Relaxed structures from a DFT study of these cases:
- the reaction CH3O3S* + H2 → MeSO3H + H* at a full inhibitor layer of methanesulfonic acid (bound by MeSO3H + OH* → CH3SO3* + H2O; 3.4 per nm²) on amorphous SiO2 with 4.1 OH per nm²
- H2 adsorbed on a full inhibitor layer of methanesulfonic acid (bound by MeSO3H + OH* → CH3SO3* + H2O; 3.4 per nm²) on amorphous SiO2 with 4.1 OH per nm²

They can include metastable forms and reference structures, such as a clean host or a free molecule. Learned potentials proposed many of the starting structures, and made any amorphous part.

A slab (C5H24O70S5Si29), relaxed in r2SCAN+rVV10 with the first 34 atoms held:
133
Lattice="12.0481 0 0 -0.1842 12.0409 0 0 0 30" pbc="T T F"
H 6.495 8.504 6
H 1.397 2.37 6.221
H 5.891 4.253 6.189
H 11.44 11.547 6.235
O 0.269 11.591 6.618
O 0.771 2.226 6.933
O 8.161 3.645 7.092
H 10.633 4.226 7.212
Si 6.606 3.958 7.436
Si 6.571 8.685 7.449
Si 0.771 0.764 7.654
O 7.192 10.182 7.744
H 2.94 4.14 7.884
Si 9.444 3.98 8.027
O 5.941 2.668 8.148
O 7.549 7.546 8.092
O 5.076 8.57 8.086
O 2.237 0.405 8.21
O 6.488 5.182 8.481
O 9.145 0.083 8.704
O 11.695 0.874 8.784
O 9.067 5.368 8.81
O 3.884 10.753 8.875
O 9.703 2.679 8.951
Si 7.654 6.183 8.968
Si 7.948 10.878 9.001
Si 3.326 0.06 9.346
Si 10.2 1.178 9.301
Si 4.285 9.267 9.312
O 8.806 9.659 9.647
O 2.968 8.441 9.835
O 6.863 11.426 10.101
O 5.329 9.28 10.562
O 2.308 11.819 10.685
Si 3.009 4.297 9.331
O 3.021 5.892 9.468
O 4.473 1.161 9.658
Si 5.356 2.514 9.656
O 4.374 3.741 9.993
O 1.795 3.602 10.152
O 7.327 6.435 10.525
Si 2.859 7.024 10.576
O 6.547 2.635 10.757
O 10.327 1.1 10.907
Si 9.194 9.475 11.221
O 1.41 6.793 11.276
O 10.668 10.019 11.515
O 11.728 3.273 11.556
O 4.135 7.034 11.592
Si 1.297 3.305 11.668
O 9.026 7.955 11.734
Si 7.103 11.483 11.71
O 9.037 3.171 11.799
Si 10.453 2.359 11.931
Si 4.98 8.403 11.926
Si 7.589 2.452 11.977
Si 7.681 7.077 11.956
Si 1.996 0.282 12.137
O 7.914 0.874 12.071
O 8.168 10.357 12.095
O 1.966 1.921 12.212
O 0.3 11.829 12.312
O 6.431 7.967 12.477
O 1.694 4.573 12.642
Si 1.162 6.114 12.728
O 5.865 11.293 12.743
Si 11.413 10.633 12.813
O 4 9.251 12.881
O 7.953 5.925 13.055
O 2.753 11.578 13.219
O 11.685 6.13 13.308
O 0.249 9.383 13.343
O 10.758 1.815 13.415
O 6.987 2.843 13.437
O 1.911 7.16 13.736
H 5.276 5.252 13.777
O 10.344 11.27 13.889
Si 3.348 10.268 13.964
Si 1.136 8.48 14.349
Si 5.881 11.366 14.378
Si 10.213 0.723 14.465
Si 8.479 5.686 14.557
O 9.052 4.182 14.698
O 8.699 1.166 14.771
Si 7.303 1.967 14.78
C 4.87 5.266 14.788
H 3.841 5.624 14.77
Si 11.269 6.518 14.842
O 6.153 0.841 14.882
H 2.552 2.806 14.891
O 9.685 6.707 14.932
O 2.297 9.446 14.896
O 7.142 10.46 14.901
O 4.515 10.764 14.953
O 5.646 7.724 15.146
O 0.885 11.988 15.243
H 4.928 4.292 15.269
O 0.04 7.824 15.364
H 2.939 2.574 15.483
H 9.462 3.972 15.561
O 7.258 5.913 15.635
O 11.784 5.221 15.749
S 5.765 6.434 15.754
O 10.984 0.914 15.915
O 7.119 2.918 16.107
O 8.348 8.8 16.174
S 7.769 10.095 16.323
S 0.28 0.243 16.407
H 11.077 10.181 16.396
O 8.61 11.186 16.713
H 5.668 9.301 16.989
O 5.427 6.288 17.136
C 11.596 10.783 17.138
O 10.316 3.894 17.151
S 11.351 4.897 17.243
O 4.959 2.957 17.26
H 1.03 3.309 17.253
O 0.813 1.096 17.42
C 6.371 10.029 17.387
S 6.328 2.594 17.466
H 0.447 10.277 17.49
H 5.947 11.029 17.47
C 0.782 4.183 17.849
H 1.561 4.942 17.818
O 6.652 1.264 17.885
O 11.058 6.12 17.922
H 10.928 11.022 17.961
H 6.894 4.761 18.143
H 6.759 9.707 18.353
H 8.19 3.558 18.501
C 7.122 3.762 18.509
H 0.577 3.88 18.874
H 6.699 3.611 19.501

A slab (C5H24O70S5Si29), relaxed in r2SCAN+rVV10 with the first 34 atoms held:
133
Lattice="12.0481 0 0 -0.1842 12.0409 0 0 0 30" pbc="T T F"
H 6.495 8.504 6
H 1.397 2.37 6.221
H 5.891 4.253 6.189
H 11.44 11.547 6.235
O 0.269 11.591 6.618
O 0.771 2.226 6.933
O 8.161 3.645 7.092
H 10.633 4.226 7.212
Si 6.606 3.958 7.436
Si 6.571 8.685 7.449
Si 0.771 0.764 7.654
O 7.192 10.182 7.744
H 2.94 4.14 7.884
Si 9.444 3.98 8.027
O 5.941 2.668 8.148
O 7.549 7.546 8.092
O 5.076 8.57 8.086
O 2.237 0.405 8.21
O 6.488 5.182 8.481
O 9.145 0.083 8.704
O 11.695 0.874 8.784
O 9.067 5.368 8.81
O 3.884 10.753 8.875
O 9.703 2.679 8.951
Si 7.654 6.183 8.968
Si 7.948 10.878 9.001
Si 3.326 0.06 9.346
Si 10.2 1.178 9.301
Si 4.285 9.267 9.312
O 8.806 9.659 9.647
O 2.968 8.441 9.835
O 6.863 11.426 10.101
O 5.329 9.28 10.562
O 2.308 11.819 10.685
Si 3.008 4.296 9.331
O 3.017 5.891 9.47
O 4.473 1.162 9.658
Si 5.356 2.515 9.656
O 4.375 3.742 9.992
O 1.796 3.601 10.155
O 7.327 6.436 10.525
Si 2.859 7.025 10.577
O 6.546 2.636 10.758
O 10.328 1.101 10.906
Si 9.195 9.475 11.221
O 1.41 6.797 11.279
O 10.669 10.02 11.514
O 11.73 3.273 11.559
O 4.136 7.033 11.592
Si 1.299 3.305 11.672
O 9.026 7.955 11.735
Si 7.104 11.483 11.71
O 9.037 3.171 11.797
Si 10.454 2.359 11.931
Si 4.98 8.402 11.926
Si 7.589 2.452 11.977
Si 7.681 7.077 11.957
Si 1.998 0.283 12.137
O 7.914 0.874 12.069
O 8.17 10.358 12.095
O 1.97 1.922 12.216
O 0.301 11.831 12.312
O 6.431 7.968 12.477
O 1.696 4.575 12.644
Si 1.163 6.116 12.731
O 5.866 11.291 12.743
Si 11.416 10.632 12.81
O 3.999 9.249 12.882
O 7.953 5.924 13.054
O 2.754 11.578 13.219
O 11.685 6.131 13.311
O 0.254 9.383 13.336
O 10.756 1.814 13.414
O 6.989 2.841 13.439
O 1.911 7.16 13.741
H 5.276 5.225 13.79
O 10.351 11.267 13.892
Si 3.348 10.268 13.964
Si 1.136 8.482 14.349
Si 5.882 11.363 14.378
Si 10.215 0.721 14.464
Si 8.48 5.682 14.555
O 9.059 4.18 14.694
O 8.698 1.156 14.768
Si 7.306 1.962 14.779
C 4.863 5.254 14.798
H 3.84 5.628 14.768
Si 11.267 6.523 14.843
O 6.154 0.839 14.881
O 9.682 6.707 14.93
O 2.294 9.451 14.897
O 7.142 10.457 14.902
O 4.516 10.761 14.953
O 5.647 7.71 15.143
H 4.907 4.284 15.29
O 0.904 12.036 15.257
O 0.035 7.831 15.362
H 9.466 3.969 15.558
O 7.257 5.898 15.633
O 11.785 5.232 15.757
S 5.766 6.423 15.757
O 10.981 0.922 15.913
O 7.129 2.91 16.108
O 8.343 8.789 16.171
S 7.767 10.085 16.323
S 0.284 0.275 16.414
H 11.111 10.199 16.393
O 8.611 11.174 16.716
H 5.663 9.297 16.984
O 5.433 6.284 17.14
C 11.617 10.806 17.141
O 10.319 3.898 17.154
S 11.341 4.914 17.249
O 4.972 2.96 17.264
H 1.041 3.347 17.29
O 0.793 1.137 17.432
C 6.368 10.02 17.386
S 6.338 2.589 17.468
H 0.471 10.312 17.5
H 5.948 11.02 17.473
O 6.655 1.255 17.882
C 0.772 4.221 17.877
H 1.541 4.991 17.855
O 11.027 6.138 17.916
H 10.939 11.038 17.957
H 6.928 4.749 18.144
H 6.754 9.69 18.35
H 8.208 3.528 18.509
C 7.142 3.747 18.513
H 9.352 1.008 18.622
H 9.959 1.397 18.809
H 0.558 3.919 18.901
H 6.714 3.604 19.503

A slab (C5H22O70S5Si29), relaxed in r2SCAN+rVV10 with the first 34 atoms held:
131
Lattice="12.0481 0 0 -0.1842 12.0409 0 0 0 30" pbc="T T F"
H 6.495 8.504 6
H 1.397 2.37 6.221
H 5.891 4.253 6.189
H 11.44 11.547 6.235
O 0.269 11.591 6.618
O 0.771 2.226 6.933
O 8.161 3.645 7.092
H 10.633 4.226 7.212
Si 6.606 3.958 7.436
Si 6.571 8.685 7.449
Si 0.771 0.764 7.654
O 7.192 10.182 7.744
H 2.94 4.14 7.884
Si 9.444 3.98 8.027
O 5.941 2.668 8.148
O 7.549 7.546 8.092
O 5.076 8.57 8.086
O 2.237 0.405 8.21
O 6.488 5.182 8.481
O 9.145 0.083 8.704
O 11.695 0.874 8.784
O 9.067 5.368 8.81
O 3.884 10.753 8.875
O 9.703 2.679 8.951
Si 7.654 6.183 8.968
Si 7.948 10.878 9.001
Si 3.326 0.06 9.346
Si 10.2 1.178 9.301
Si 4.285 9.267 9.312
O 8.806 9.659 9.647
O 2.968 8.441 9.835
O 6.863 11.426 10.101
O 5.329 9.28 10.562
O 2.308 11.819 10.685
Si 3.008 4.296 9.331
O 3.019 5.891 9.469
O 4.473 1.162 9.658
Si 5.356 2.515 9.656
O 4.375 3.742 9.992
O 1.796 3.601 10.155
O 7.328 6.435 10.525
Si 2.859 7.025 10.576
O 6.547 2.636 10.757
O 10.327 1.1 10.906
Si 9.195 9.476 11.221
O 1.409 6.796 11.277
O 10.669 10.02 11.514
O 11.73 3.272 11.557
O 4.135 7.033 11.592
Si 1.299 3.305 11.672
O 9.026 7.956 11.735
Si 7.103 11.483 11.71
O 9.038 3.171 11.797
Si 10.454 2.359 11.931
Si 4.98 8.402 11.926
Si 7.589 2.453 11.976
Si 7.681 7.078 11.957
Si 1.998 0.283 12.137
O 7.913 0.875 12.07
O 8.17 10.358 12.095
O 1.97 1.922 12.216
O 0.301 11.831 12.312
O 6.431 7.968 12.477
O 1.694 4.576 12.643
Si 1.161 6.116 12.729
O 5.866 11.289 12.742
Si 11.414 10.634 12.811
O 3.999 9.249 12.882
O 7.954 5.925 13.054
O 2.754 11.577 13.219
O 11.683 6.133 13.309
O 0.251 9.385 13.341
O 10.757 1.815 13.415
O 6.988 2.843 13.437
O 1.91 7.161 13.738
H 5.282 5.249 13.771
O 10.349 11.269 13.891
Si 3.348 10.267 13.964
Si 1.136 8.481 14.349
Si 5.882 11.364 14.378
Si 10.214 0.723 14.465
Si 8.479 5.685 14.557
O 9.054 4.182 14.698
H 3.841 5.643 14.747
O 8.698 1.163 14.768
Si 7.303 1.965 14.779
C 4.865 5.269 14.777
Si 11.267 6.521 14.842
O 6.153 0.84 14.878
O 9.683 6.707 14.934
O 2.294 9.449 14.897
O 7.143 10.46 14.903
O 4.517 10.761 14.953
O 5.649 7.723 15.144
H 4.908 4.296 15.262
O 0.904 12.035 15.251
O 0.037 7.828 15.363
H 9.463 3.971 15.562
O 7.254 5.906 15.633
O 11.785 5.226 15.75
S 5.762 6.431 15.75
O 10.982 0.918 15.915
O 7.123 2.913 16.107
O 8.351 8.802 16.178
S 7.769 10.096 16.326
S 0.282 0.258 16.41
H 11.097 10.187 16.355
O 8.609 11.189 16.717
H 5.67 9.297 16.99
O 5.42 6.284 17.13
C 11.609 10.779 17.111
O 4.951 2.978 17.236
H 1.043 3.321 17.245
O 10.321 3.896 17.154
S 11.355 4.901 17.245
O 0.79 1.102 17.443
C 6.37 10.028 17.388
S 6.312 2.599 17.459
H 0.462 10.273 17.458
H 5.942 11.026 17.468
C 0.788 4.189 17.847
H 1.562 4.953 17.825
O 6.617 1.267 17.882
O 11.062 6.122 17.926
H 10.935 10.997 17.934
H 6.906 4.759 18.134
H 6.757 9.708 18.355
H 8.175 3.535 18.52
C 7.11 3.758 18.508
H 0.584 3.874 18.869
H 6.669 3.621 19.494

A slab (C4H20O67S4Si29), relaxed in r2SCAN+rVV10 with the first 34 atoms held:
124
Lattice="12.0481 0 0 -0.1842 12.0409 0 0 0 30" pbc="T T F"
H 6.495 8.504 6
H 1.397 2.37 6.221
H 5.891 4.253 6.189
H 11.44 11.547 6.235
O 0.269 11.591 6.618
O 0.771 2.226 6.933
O 8.161 3.645 7.092
H 10.633 4.226 7.212
Si 6.606 3.958 7.436
Si 6.571 8.685 7.449
Si 0.771 0.764 7.654
O 7.192 10.182 7.744
H 2.94 4.14 7.884
Si 9.444 3.98 8.027
O 5.941 2.668 8.148
O 7.549 7.546 8.092
O 5.076 8.57 8.086
O 2.237 0.405 8.21
O 6.488 5.182 8.481
O 9.145 0.083 8.704
O 11.695 0.874 8.784
O 9.067 5.368 8.81
O 3.884 10.753 8.875
O 9.703 2.679 8.951
Si 7.654 6.183 8.968
Si 7.948 10.878 9.001
Si 3.326 0.06 9.346
Si 10.2 1.178 9.301
Si 4.285 9.267 9.312
O 8.806 9.659 9.647
O 2.968 8.441 9.835
O 6.863 11.426 10.101
O 5.329 9.28 10.562
O 2.308 11.819 10.685
Si 3.013 4.298 9.332
O 3.025 5.893 9.477
O 4.472 1.162 9.658
Si 5.359 2.513 9.655
O 4.378 3.741 9.993
O 1.8 3.605 10.156
O 7.326 6.435 10.525
Si 2.856 7.028 10.582
O 6.554 2.632 10.747
O 10.343 1.107 10.904
Si 9.189 9.475 11.222
O 1.406 6.798 11.28
O 10.662 10.022 11.511
O 11.73 3.289 11.552
O 4.127 7.044 11.604
Si 1.298 3.312 11.67
O 9.029 7.952 11.733
Si 7.109 11.492 11.712
O 9.042 3.178 11.795
Si 10.459 2.369 11.925
Si 4.986 8.406 11.93
O 7.952 0.875 12.032
Si 7.597 2.446 11.968
Si 7.686 7.072 11.956
Si 1.994 0.287 12.133
O 8.152 10.344 12.098
O 1.965 1.926 12.215
O 0.298 11.834 12.305
O 6.433 7.957 12.481
O 1.691 4.58 12.647
Si 1.152 6.119 12.732
Si 11.418 10.632 12.803
O 5.881 11.349 12.768
O 4.028 9.269 12.894
O 7.966 5.914 13.047
O 2.746 11.585 13.221
O 11.675 6.139 13.314
O 0.266 9.386 13.321
O 10.777 1.821 13.406
O 6.977 2.818 13.418
H 5.368 5.256 13.57
O 1.905 7.16 13.743
O 10.352 11.264 13.882
Si 3.354 10.281 13.967
Si 1.137 8.488 14.346
Si 10.216 0.723 14.44
Si 5.879 11.419 14.405
H 3.884 5.507 14.528
Si 8.492 5.642 14.544
C 4.92 5.173 14.558
O 8.694 1.129 14.721
O 9.088 4.145 14.669
Si 7.331 2.007 14.81
Si 11.261 6.53 14.849
H 4.989 4.156 14.938
O 9.67 6.684 14.949
O 2.304 9.448 14.891
O 7.113 10.471 14.941
O 6.164 0.877 14.955
O 4.507 10.803 14.959
O 5.643 7.598 15.161
O 0.859 11.934 15.286
O 0.021 7.85 15.353
H 9.516 3.947 15.529
O 7.245 5.786 15.611
S 5.736 6.264 15.677
O 11.803 5.249 15.762
O 10.965 0.913 15.903
H 7.234 2.875 15.976
O 8.494 8.962 16.209
S 0.236 0.223 16.428
S 7.72 10.149 16.377
H 10.984 10.187 16.421
H 5.717 9.036 16.894
O 8.359 11.334 16.869
O 5.298 5.997 17.008
O 10.309 3.888 17.105
S 11.323 4.904 17.241
C 11.49 10.793 17.17
H 1.014 3.331 17.297
O 0.775 1.081 17.435
C 6.3 9.823 17.366
H 5.727 10.742 17.473
H 0.308 10.268 17.57
C 0.739 4.199 17.891
H 1.511 4.965 17.899
O 11.001 6.12 17.918
H 10.796 11.071 17.96
H 6.685 9.498 18.331
H 0.497 3.882 18.905
